Relaxed crystal structures

YbCr(BO3)2 (R-3), relaxed in r2SCAN+U:
{"group": "R-3", "cell": {"a": 4.744, "c": 15.367}, "sites": [["Yb", "3a", 0, 0, 0], ["Cr", "3b", 0, 0, 0.5], ["B", "6c", 0, 0, 0.2406], ["O", "18f", 0.2757, -0.0265, 0.2435]]}

LaCr3O6 (R-3), relaxed in r2SCAN+U:
{"group": "R-3", "cell": {"a": 5.248, "c": 27.884}, "sites": [["Cr", "6c", 0, 0, 0.0816], ["Cr", "6c", 0, 0, 0.1722], ["La", "6c", 0, 0, 0.3007], ["Cr", "6c", 0, 0, 0.4245], ["O", "18f", 0.109, 0.7595, 0.0456], ["O", "18f", 0.3257, 0.0211, 0.1258]]}

Cr3GeO6 (R-3), relaxed in r2SCAN+U:
{"group": "R-3", "cell": {"a": 4.956, "c": 31.304}, "sites": [["Ge", "6c", 0, 0, 0.0387], ["Cr", "6c", 0, 0, 0.2435], ["Cr", "6c", 0, 0, 0.1603], ["Cr", "6c", 0, 0, 0.4302], ["O", "18f", 0.012, 0.6709, 0.0587], ["O", "18f", 0.9787, 0.3388, 0.1304]]}

Cr4Ge2O9 (R32), relaxed in r2SCAN+U:
{"group": "R32", "cell": {"a": 4.95, "c": 24.48}, "sites": [["Ge", "6c", 0, 0, 0.0496], ["Cr", "6c", 0, 0, 0.4482], ["Cr", "6c", 0, 0, 0.2095], ["O", "18f", 0.6693, 0.0115, 0.0748], ["O", "9e", 0.3135, 0, 0.5]]}

Cr3GeO6 (P312), relaxed in r2SCAN+U:
{"group": "P312", "cell": {"a": 4.925, "c": 10.515}, "sites": [["Ge", "2g", 0, 0, 0.1152], ["Cr", "2i", "2/3", "1/3", 0.2667], ["Cr", "1f", "2/3", "1/3", 0.5], ["Cr", "2h", "1/3", "2/3", 0.2894], ["Cr", "1b", 0, 0, 0.5], ["O", "6l", 0.0107, 0.6668, 0.1734], ["O", "6l", 0.984, 0.3289, 0.3886]]}

Cr3SnO6 (R-3), relaxed in r2SCAN+U:
{"group": "R-3", "cell": {"a": 5.023, "c": 33.334}, "sites": [["Sn", "6c", 0, 0, 0.0421], ["Cr", "6c", 0, 0, 0.238], ["Cr", "6c", 0, 0, 0.1608], ["Cr", "6c", 0, 0, 0.4351], ["O", "18f", 0.0109, 0.6439, 0.065], ["O", "18f", 0.978, 0.3346, 0.1328]]}

CrAsO3 (P63mc), relaxed in r2SCAN+U:
{"group": "P6_3mc", "cell": {"a": 5.348, "c": 5.274}, "sites": [["Cr", "2a", 0, 0, 0], ["As", "2b", "1/3", "2/3", 0.0892], ["O", "6c", 0.1614, 0.8386, 0.2441]]}

Cr4Ge2O9 (C2/m), relaxed in r2SCAN+U:
{"group": "C2/m", "cell": {"a": 4.959, "b": 8.692, "c": 8.365, "beta": 102.79}, "sites": [["Ge", "4i", 0.0509, 0, 0.1485], ["Cr", "8j", 0.1222, 0.3386, 0.3547], ["O", "4i", 0.7421, 0, 0.2216], ["O", "8j", 0.2404, 0.1687, 0.224], ["O", "2d", 0, 0.5, 0.5], ["O", "4h", 0, 0.1913, 0.5]]}

Cr4Ge2O9 (C2), relaxed in r2SCAN+U:
{"group": "C2", "cell": {"a": 4.945, "b": 9.34, "c": 7.011, "beta": 93.05}, "sites": [["Ge", "2a", 0, 0.3333, 0], ["Ge", "2a", 0, 0.6383, 0], ["Cr", "4c", 0.6657, 0.3137, 0.3429], ["Cr", "4c", 0.666, 0.6236, 0.333], ["O", "4c", 0.8522, 0.1851, 0.1642], ["O", "4c", 0.3229, 0.2817, 0.1691], ["O", "4c", 0.8159, 0.4505, 0.1787], ["O", "2b", 0, -0.0275, 0.5], ["O", "2b", 0, 0.2662, 0.5], ["O", "2b", 0, 0.6583, 0.5]]}
